Relaxed structures: amorphous Sb52Si9S39

A learned potential made each cell by melting and quenching, and DFT then relaxed it at 0 K.

A cell of the glass, with its volume free (39 S, 52 Sb and 9 Si atoms), relaxed in r2SCAN+rVV10:
100
Lattice="14.2588 0 0 0 14.2588 0 0 0 14.2588" pbc="T T T"
S 7.362 13.424 0.115
Si 5.429 7.432 0.153
S 0.981 10.263 0.246
Sb 10.657 11.038 0.202
S 8.346 5.067 0.448
S 4.589 5.518 0.381
Si 14.136 8.435 0.643
Sb 3.252 2.413 0.974
Si 2.536 9.079 1.068
Sb 6.893 10.328 1.12
S 12.341 12.514 1.122
Sb 2.296 14.005 1.237
S 1.489 7.28 1.516
Sb 10.625 1.597 1.891
S 6.323 8.041 1.988
S 6.479 1.994 2.146
S 11.673 5.319 2.137
S 12.675 8.871 2.11
Sb 9.351 6.344 2.448
Sb 4.943 11.745 2.809
Sb 0.455 3.472 2.872
Sb 9.19 10.075 2.861
S 3.278 9.808 2.974
Sb 0.368 0.605 3.192
Sb 11.658 13.604 3.348
Sb 8.35 1.744 3.727
Sb 11.891 3.421 3.842
Sb 12.834 6.975 3.834
Sb 6.046 5.173 3.854
Sb 0.883 10.839 4.087
Sb 9.118 12.527 4.325
Sb 4.354 0.728 4.538
Sb 8.751 4.451 4.623
S 10.765 7.642 4.787
S 3.172 6.978 4.9
Sb 7.264 9.277 4.987
S 5.717 11.194 5.044
Sb 4.505 3.405 5.46
Sb 1.634 3.959 5.486
S 0.342 8.899 5.595
S 12.953 11.786 5.604
Sb 1.727 0.996 5.726
S 2.187 12.094 5.702
S 11.686 0.798 5.83
Sb 5.667 6.991 6.088
S 13.051 4.864 6.303
Sb 10.576 10.805 6.284
Si 2.165 8.034 6.35
Si 12.373 13.413 6.915
Sb 7.933 2.422 7.213
S 8.065 6.421 7.237
S 8.095 10.155 7.176
Sb 4.74 13.956 7.194
S 3.463 9.475 7.297
Sb 7.566 13.835 7.61
Sb 11.486 8.112 7.869
Sb 0.888 11.506 7.858
Sb 4.672 5.03 8.075
Sb 11.468 5.1 8.089
S 10.852 12.468 8.104
S 1.557 7.037 8.18
S 14.054 13.732 8.173
Sb 10.507 2.328 8.444
Sb 8.614 8.19 8.774
Sb 2.337 3.574 8.969
Si 3.143 8.22 9.025
S 5.542 10.833 9.205
Sb 4.369 1.509 9.475
Sb 6.539 3.42 9.498
S 2.426 12.657 9.476
S 4.789 7.092 9.687
S 12.908 8.878 9.692
Sb 13.684 2.142 9.917
S 7.115 13.944 10.141
Si 3.723 11.201 10.3
Sb 13.143 4.944 10.471
S 2.522 9.454 10.667
Si 6.414 12.013 10.761
Sb 9.553 2.267 11.176
Sb 2.541 5.157 11.412
S 9.174 5.896 11.416
Sb 11.848 0.61 11.582
Sb 1.643 1.26 11.674
S 8.014 10.944 11.66
Sb 11.688 8.373 11.883
S 4.632 12.155 11.996
Sb 11.002 4.43 12.328
Sb 5.225 4.59 12.356
S 12.094 10.7 12.484
S 6.725 7.648 12.735
Sb 9.146 12.868 12.761
Sb 4.854 1.78 12.915
S 13.623 7.346 13.164
Si 8.575 6.675 13.328
Sb 1.22 3.468 13.442
Sb 0.265 13.696 13.443
S 4.022 8.97 13.831
Sb 12.902 1.755 14.011
Sb 7.481 1.667 14.184
S 9.918 8.031 14.176

A cell of the glass, with its volume free (39 S, 52 Sb and 9 Si atoms), relaxed in r2SCAN+rVV10:
100
Lattice="14.2821 0 0 0 14.2821 0 0 0 14.2821" pbc="T T T"
S 2.533 4.146 0.073
S 11.252 7.182 0.178
S 12.359 0.81 0.326
Si 10.469 14.184 0.396
S 8.192 9.324 0.48
S 10.041 3.825 0.597
S 2.141 11.98 0.748
Sb 4.284 0.957 1.017
Sb 5.219 7.84 1.144
Sb 0.454 3.591 1.247
S 2.748 7.549 1.23
Si 8.066 4.262 1.338
Sb 1.395 0.827 1.444
Si 10.497 5.724 1.516
S 12.635 11.923 2.102
S 8.53 6.178 2.234
S 9.682 0.327 2.312
Sb 11.876 1.389 2.797
S 7.36 2.866 2.767
Sb 13.43 9.758 2.861
Sb 6.899 12.005 2.925
S 11.92 5.311 3.033
Sb 4.357 3.592 3.188
Sb 4.763 9.975 3.179
Sb 4.864 13.944 3.513
Sb 0.812 7.055 3.594
S 11.234 8.73 3.564
S 5.322 5.827 3.714
Sb 1.672 4.353 3.779
Sb 2.502 12.419 4.067
Sb 12.952 13.334 4.118
Si 11.746 6.887 4.534
Sb 1.593 0.647 4.839
Sb 8.649 3.474 4.816
Sb 2.93 8.189 5.132
Sb 10.414 12.393 5.147
S 13.917 10.538 5.198
Sb 8.37 7.817 5.434
S 5.746 9.376 5.402
S 13.588 6.713 5.561
Sb 6.685 5.482 5.749
Sb 3.923 2.19 5.792
Sb 7.146 11.5 5.76
S 7.403 1.601 5.876
S 10.377 6.381 6.053
Sb 11.721 1.672 6.253
Sb 1.645 3.89 6.597
Sb 11.852 10.306 6.56
S 5.343 12.953 6.619
Sb 2.058 10.246 6.98
Sb 3.505 6.063 7.054
Sb 13.93 14.196 7.219
Sb 10.133 13.962 7.613
Sb 12.523 3.722 8.165
Sb 7.487 8.088 8.187
Sb 7.501 1.904 8.334
Sb 0.179 8.506 8.439
S 3.978 9.589 8.531
Sb 5.263 3.796 8.586
S 9.237 9.794 8.684
Sb 12.23 12.365 8.756
Sb 3.397 0.647 8.85
Sb 6.025 13.681 8.877
S 8.553 6.051 9.074
Sb 1.622 12.681 9.45
Sb 14.25 1.78 9.462
Sb 2.544 7.2 9.561
S 10.642 3.27 9.739
S 1.428 4.925 10.255
Sb 6.46 5.668 10.435
S 0.006 9.868 10.512
Sb 3.835 11.22 10.495
S 12.604 6.493 10.577
Sb 12.105 0.504 10.819
Si 9.016 10.173 10.751
S 9.21 12.305 10.784
Sb 3.992 2.606 10.911
S 7.094 9.436 11.402
Sb 11.116 4.811 11.595
Si 14.2 5.491 11.598
S 6.181 1.631 11.654
Sb 0.017 13.21 11.832
S 10.549 9.276 11.917
Sb 2.025 9.433 11.892
Sb 7.635 3.564 12.087
S 13.22 3.771 12.432
S 4.14 6.47 12.558
Sb 1.698 0.955 12.813
Si 8.924 12.811 12.831
S 9.129 0.613 13.13
S 0.527 6.798 13.203
Sb 9.176 7.667 13.164
Si 6.829 10.234 13.407
S 6.926 12.361 13.42
Sb 3.575 13.161 13.367
Sb 0.383 10.946 13.695
Si 2.538 6.216 13.799
S 4.839 9.887 13.965
S 10.42 12.1 14.144
S 6.554 4.451 14.151

A cell of the glass, with its volume free (39 S, 52 Sb and 9 Si atoms), relaxed in r2SCAN+rVV10:
100
Lattice="14.2747 0 0 0 14.2747 0 0 0 14.2747" pbc="T T T"
Sb 4.75 9.484 0.048
Sb 5.045 12.369 0.265
S 0.658 4.315 0.485
S 11.79 5.716 0.544
S 0.369 7.782 0.615
Sb 6.739 6.658 0.699
S 2.228 1.108 0.809
Sb 12.725 2.926 1.154
Sb 13.5 0.071 1.542
S 10.527 12.024 1.461
Sb 6.125 1.036 1.589
S 10.229 8.508 1.684
Sb 1.296 12.31 1.856
Sb 2.004 6.666 2.085
S 7.519 10.582 2.297
Sb 6.039 3.83 2.503
Sb 8.81 4.632 2.455
Si 9.635 10.388 2.518
Sb 10.069 2.033 2.647
S 13.713 10.877 2.782
Si 2.194 1.563 2.881
S 2.528 8.934 3.064
Sb 8.211 14.182 3.204
Sb 12.033 12.572 3.359
S 2.525 3.601 3.486
S 0.305 1.001 3.657
S 11.927 5.402 3.75
Sb 11.61 8.086 3.72
S 4.689 11.664 3.791
S 3.782 0.599 3.944
S 5.786 8 4.079
S 10.325 10.471 4.511
Sb 6.667 10.277 4.61
Si 3.778 8.315 4.669
S 11.264 1.922 4.753
S 5.966 3.497 4.926
S 9.802 7.384 5.254
Sb 3.732 2.617 5.415
S 3.079 6.454 5.446
Si 10.71 5.472 5.471
S 1.439 12.064 5.501
Si 3.541 11.626 5.557
S 8.941 4.268 5.665
Sb 7.299 0.639 5.838
Sb 14.098 5.366 6.033
Sb 14.206 8.262 6.352
S 3.743 9.655 6.38
Sb 9.72 1.923 6.755
S 1.116 0.994 7.008
S 4.122 13.105 6.99
Sb 7.316 5.894 7.114
Sb 8.492 12.542 7.064
Si 1.985 13.319 7.126
S 11.898 5.086 7.183
S 7.051 8.656 7.233
Sb 11.56 8.741 7.633
Sb 3.731 6.804 7.85
Sb 11.008 13.806 7.769
S 3.139 4.468 8.311
S 12.272 10.916 8.609
Sb 0.705 4.885 8.792
S 9.043 6.302 8.809
Sb 6.464 3.479 8.874
Sb 1.171 7.746 8.924
Si 1.032 0.676 9.145
Sb 8.537 8.757 9.058
S 1.337 12.815 9.09
Sb 7.168 13.868 9.314
Sb 9.272 3.118 9.519
S 13.394 1.131 9.914
S 12.006 7.847 9.886
S 2.668 1.728 10
Sb 9.756 0.328 10.27
Sb 4.529 11.51 10.276
Si 12.256 9.902 10.51
Sb 6.275 7.902 10.912
Sb 7.286 11.465 10.852
Sb 11.935 4.568 11.161
Sb 5.971 4.975 11.312
Sb 3.168 5.751 11.344
S 14.165 10.267 11.367
Sb 5.572 1.285 11.747
Sb 3.701 9.145 11.662
Sb 1.863 3.192 11.933
S 10.834 10.428 11.924
S 13.794 6.154 12.001
Sb 13.974 0.718 12.336
Sb 3.661 13.376 12.285
Sb 11.614 2.27 12.88
Sb 10.306 6.242 12.879
S 12.394 13.258 13.196
Sb 7.451 8.841 13.345
Sb 7.866 0.959 13.461
Sb 13.059 10.824 13.483
Sb 7.735 12.348 13.558
Sb 8.253 4.428 13.846
Sb 3.986 2.633 13.885
S 1.394 11.358 13.964
Si 13.805 5.986 14.081
Sb 4.004 5.845 14.246

A cell of the glass, with its volume free (39 S, 52 Sb and 9 Si atoms), relaxed in r2SCAN+rVV10:
100
Lattice="14.4288 0 0 0 14.4288 0 0 0 14.4288" pbc="T T T"
S 5.504 0.686 0.144
S 11.079 6.495 0.089
Sb 8.917 5.31 0.292
Sb 4.379 11.074 0.3
Sb 1.254 8.663 0.986
Sb 12.979 9.491 1.261
Sb 12.535 0.957 1.542
S 7.26 8.093 1.552
Sb 9.297 9.681 1.556
Sb 7.146 11.856 1.7
Sb 0.327 2.695 1.913
Si 4.201 6.607 2.02
S 0.992 12.696 1.967
S 2.44 5.379 2.08
Sb 4.021 3.438 2.251
Sb 2.188 0.392 2.412
Sb 8.528 14.347 2.363
S 5.755 5.215 2.465
Sb 3.102 10.236 2.747
Sb 10.547 2.548 2.914
Sb 10.465 12.232 2.86
Sb 11.934 5.029 3.462
S 4.222 8.105 3.497
S 9.455 8.594 3.956
Sb 12.935 13.938 4.047
Sb 8.428 6.101 4.119
S 0.271 7.512 4.081
Sb 5.957 11.088 4.129
S 3.4 2.97 4.566
Sb 12.751 10.632 4.551
Sb 14.053 3.541 4.663
S 5.069 13.38 4.7
Sb 1.109 0.548 5.075
Sb 1.608 5.641 5.104
Sb 11.638 8.052 5.15
S 7.211 3.508 5.167
Sb 8.998 11.747 5.249
Sb 8.486 0.114 5.264
Sb 0.925 9.539 5.34
Sb 11.155 1.274 5.445
S 10.328 5.213 5.417
S 1.762 12.645 5.851
Sb 5.268 2.332 6.247
Sb 6.626 6.796 6.285
Si 3.795 12.857 6.344
Sb 11.284 11.39 6.969
Sb 8.704 3.21 7.16
Sb 7.745 9.33 7.196
S 0.343 5.672 7.329
S 4.524 11.071 7.3
S 4.3 4.192 7.483
S 3.127 7.665 7.549
S 14.306 9.156 7.566
Sb 13.256 13.922 7.707
Sb 10.529 8.708 7.786
S 4.068 14.18 8.04
Si 1.081 7.476 8.118
Sb 0.542 1.728 8.51
Sb 8.077 5.721 8.483
S 6.939 2.048 8.557
Sb 12.498 3.198 8.668
Si 5.145 12.509 8.811
S 7.249 12.744 8.923
Sb 11.117 0.723 9.164
Sb 5.782 4.087 9.46
Sb 3.801 8.896 9.636
Sb 6.745 8.632 9.804
Sb 13.269 12.086 10.011
S 0.694 7.582 10.224
S 1.947 4.173 10.449
S 1.166 12.496 10.526
S 9.577 3.354 10.604
S 4.613 11.885 10.777
S 11.637 6.447 10.948
S 4.04 6.834 11.016
Sb 7.033 11.321 10.95
Si 2.015 6.19 11.128
Sb 0.75 0.586 11.177
S 4.815 0.919 11.288
Sb 11.874 3.993 11.433
Sb 12.402 14.346 11.651
S 8.24 0.556 12.284
Si 8.719 2.648 12.4
S 10.363 9.229 12.39
Si 1.519 3.889 12.549
S 8.42 6.319 12.514
Si 10.417 7.098 12.561
Si 6.302 1.328 12.739
S 6.758 3.437 12.715
Sb 12.843 9.529 12.704
S 14.351 2.642 12.924
S 1.213 5.938 13.089
Sb 2.059 10.149 13.133
Sb 3.297 0.833 13.274
S 3.305 3.293 13.563
Sb 0.841 12.662 13.887
Sb 5.98 8.743 13.993
S 9.948 3.076 14.055
Sb 12.526 11.932 14.219
S 4.222 7.094 14.371

A cell of the glass, with its volume free (39 S, 52 Sb and 9 Si atoms), relaxed in r2SCAN+rVV10:
100
Lattice="14.2643 0 0 0 14.2643 0 0 0 14.2643" pbc="T T T"
Si 6.125 6.314 0.455
S 7.934 7.486 0.546
S 13.51 9.434 0.559
Sb 11.646 13.995 0.995
S 13.819 12.835 1.277
S 10.456 11.911 1.529
Si 2.012 1.963 1.605
Si 4.187 7.961 1.556
Sb 1.428 10.14 1.58
S 6.209 12.916 1.584
S 2.101 7.733 1.785
S 10.424 8.855 1.757
Sb 6.967 10.493 1.77
Sb 6.781 1.661 1.927
S 2.693 14.244 1.886
Sb 9.497 6.605 2.274
Si 12.469 8.898 2.327
S 0.026 2.01 2.415
S 5.219 6.307 2.409
S 4.612 9.859 2.411
S 3.344 3.329 2.518
S 13.148 6.943 2.778
S 7.773 3.774 2.901
S 11.19 3.083 2.968
S 8.64 0.544 3.119
Sb 0.367 13.992 3.282
Si 11.199 11.789 3.542
Si 9.259 2.485 3.674
Sb 4.484 1.484 3.795
S 12.818 10.339 3.887
S 8.226 7.486 4.241
S 11.872 13.66 4.207
S 0.724 4.795 4.418
S 9.484 11.048 4.637
Sb 5.06 12.756 4.672
Si 11.484 3.398 5.06
Sb 13.558 6.613 5.203
Sb 10.092 8.709 5.256
S 5.709 2.922 5.401
Sb 6.132 10.161 5.516
S 11.387 5.448 5.577
S 9.647 2.581 5.791
S 13.026 2.224 5.911
Sb 2.181 8.806 5.957
Si 0.519 3.471 6.092
Sb 3.579 6.222 6.067
S 2.002 1.988 6.168
Sb 7.003 14.081 6.438
Sb 3.006 12.904 6.705
Sb 7.646 5.122 7.056
Sb 13.389 12.863 7.16
Sb 4.226 2.803 7.373
Sb 4.078 10.309 7.488
Sb 7.732 11.481 7.52
Sb 5.775 7.303 7.633
S 0.101 4.652 7.806
Sb 10.619 12.229 8.128
Sb 9.053 8.469 8.2
Sb 4.874 0.075 8.389
S 6.793 3.333 8.503
Sb 2.338 5.51 8.583
Sb 1.059 8.117 8.559
Sb 10.059 5.758 8.651
Sb 11.471 9.68 9.14
Sb 10.671 2.372 9.261
Sb 0.135 11.21 9.307
Sb 12.609 0.179 9.37
Sb 8.3 0.673 9.474
Sb 6.47 11.251 10.152
Sb 2.136 13.035 10.33
Sb 4.955 7.198 10.399
Sb 2.911 9.26 10.412
Sb 0.729 1.315 10.51
Sb 7.449 8.664 10.75
Sb 13.33 6.455 10.772
Sb 6.379 4.27 10.908
Sb 9.059 12.625 10.998
S 4.408 2.686 11.077
Sb 9.344 5.621 11.462
S 13.586 4.183 11.718
Sb 10.667 9.77 11.915
Sb 7.842 2.047 11.967
Sb 13.279 11.331 12.001
Sb 10.609 3.022 12.117
Sb 11.754 13.761 12.28
Sb 1.239 7.777 12.364
S 5.084 13.505 12.517
S 2.468 5.65 12.556
S 13.804 0.881 12.685
Sb 11.417 7.106 12.807
Sb 5.139 1.692 13.181
Sb 1.457 12.862 13.158
S 8.468 13.633 13.357
S 6.764 10.605 13.563
S 2.494 10.605 13.693
S 2.033 2.481 13.784
S 6.387 4.476 13.822
Sb 0.697 4.569 13.787
S 4.855 7.787 13.798
Si 6.607 12.722 13.766

A cell of the glass, with its volume free (39 S, 52 Sb and 9 Si atoms), relaxed in r2SCAN+rVV10:
100
Lattice="14.3731 0 0 0 14.3731 0 0 0 14.3731" pbc="T T T"
Sb 1.125 9.766 0.318
Sb 12.494 11.708 0.524
Sb 9.519 5.622 0.97
Sb 8.458 10.613 1.003
Sb 3.902 9.595 1.078
Sb 9.386 14.209 1.387
Sb 12.843 0.037 1.542
Sb 5.024 0.552 1.511
Sb 1.133 13.217 1.583
S 5.991 3.934 1.66
Sb 14.131 4.044 1.683
S 3.257 5.893 1.671
Sb 10.891 9.248 1.854
Sb 5.267 12.022 2.077
Sb 8.318 3.318 2.254
S 14.065 6.433 2.267
Sb 2.579 3.584 2.432
Sb 6.627 7.87 2.392
Sb 14.294 10.815 2.751
S 2.172 0.258 3.346
Sb 9.288 7.34 3.335
Sb 8.355 12.283 3.38
Sb 1.806 6.845 3.465
S 6.353 0.748 3.65
Sb 5.693 5.307 3.7
Sb 11.034 11.14 3.975
S 11.351 4.187 4.151
Sb 12.714 13.821 4.39
S 7.924 4.429 4.467
S 10.484 0.627 4.589
S 2.004 4.709 4.61
Sb 4.172 11.198 4.602
S 13.666 1.8 4.905
Sb 4.803 2.043 5.11
Si 11.645 2.28 5.14
Sb 7.631 9.493 5.204
Sb 2.007 13.096 5.26
S 13.641 8.31 5.383
S 4.622 7.578 5.992
Si 11.589 4.702 6.214
Sb 5.92 12.697 6.353
Sb 10.106 10.069 6.495
Sb 7.336 2.399 6.56
S 13.646 5.005 6.735
S 10.799 6.593 6.775
S 13.395 11.278 6.827
Si 12.917 6.964 6.873
S 9.316 12.361 6.923
Sb 3.766 0.154 7.064
S 10.938 2.92 7.108
Si 14.314 9.411 7.123
Sb 2.606 7.208 7.295
S 2.021 9.65 7.315
Sb 6.411 8.409 7.492
S 7.2 4.636 7.637
S 12.523 14.359 7.878
S 3.797 4.029 8.006
Sb 5.245 10.856 8.526
S 13.59 7.997 8.598
Si 13.375 12.545 8.607
Sb 10.349 13.541 8.784
S 6.369 1.667 8.869
Si 5.774 3.677 8.868
S 0.87 12.83 9.41
S 3.579 7.261 9.56
Si 3.616 5.124 9.823
S 11.741 11.764 9.777
Sb 10.28 8.361 9.924
Sb 7.617 11.004 10.228
S 13.195 3.107 10.507
Sb 0.47 1.208 10.684
S 1.85 4.447 10.752
S 5.458 4.594 10.777
Sb 7.552 8.126 10.811
S 9.89 1.734 10.896
Sb 11.307 5.809 10.855
Sb 2.81 10.871 10.953
Sb 13.713 9.959 11.184
Sb 4.344 13.317 11.214
Si 11.882 1.961 11.688
S 9.077 5.081 11.665
S 12.937 0.141 11.927
Si 9.431 3.128 12.447
Sb 11.139 9.547 12.423
Sb 0.408 7.763 12.722
Sb 4.537 9.285 12.665
Sb 6.209 11.624 12.659
Sb 0.709 11.873 12.794
Sb 2.414 5.144 13.105
S 8.167 8.347 13.188
Sb 12.09 6.995 13.442
S 3.388 13.935 13.414
Sb 1.65 1.362 13.511
S 7.632 2.802 13.532
S 11.278 2.939 13.526
S 0.158 4.267 13.624
S 3.475 3.002 13.803
Sb 7.243 0.302 13.896
S 9.839 12.354 14.129
Sb 6.995 6.392 14.252
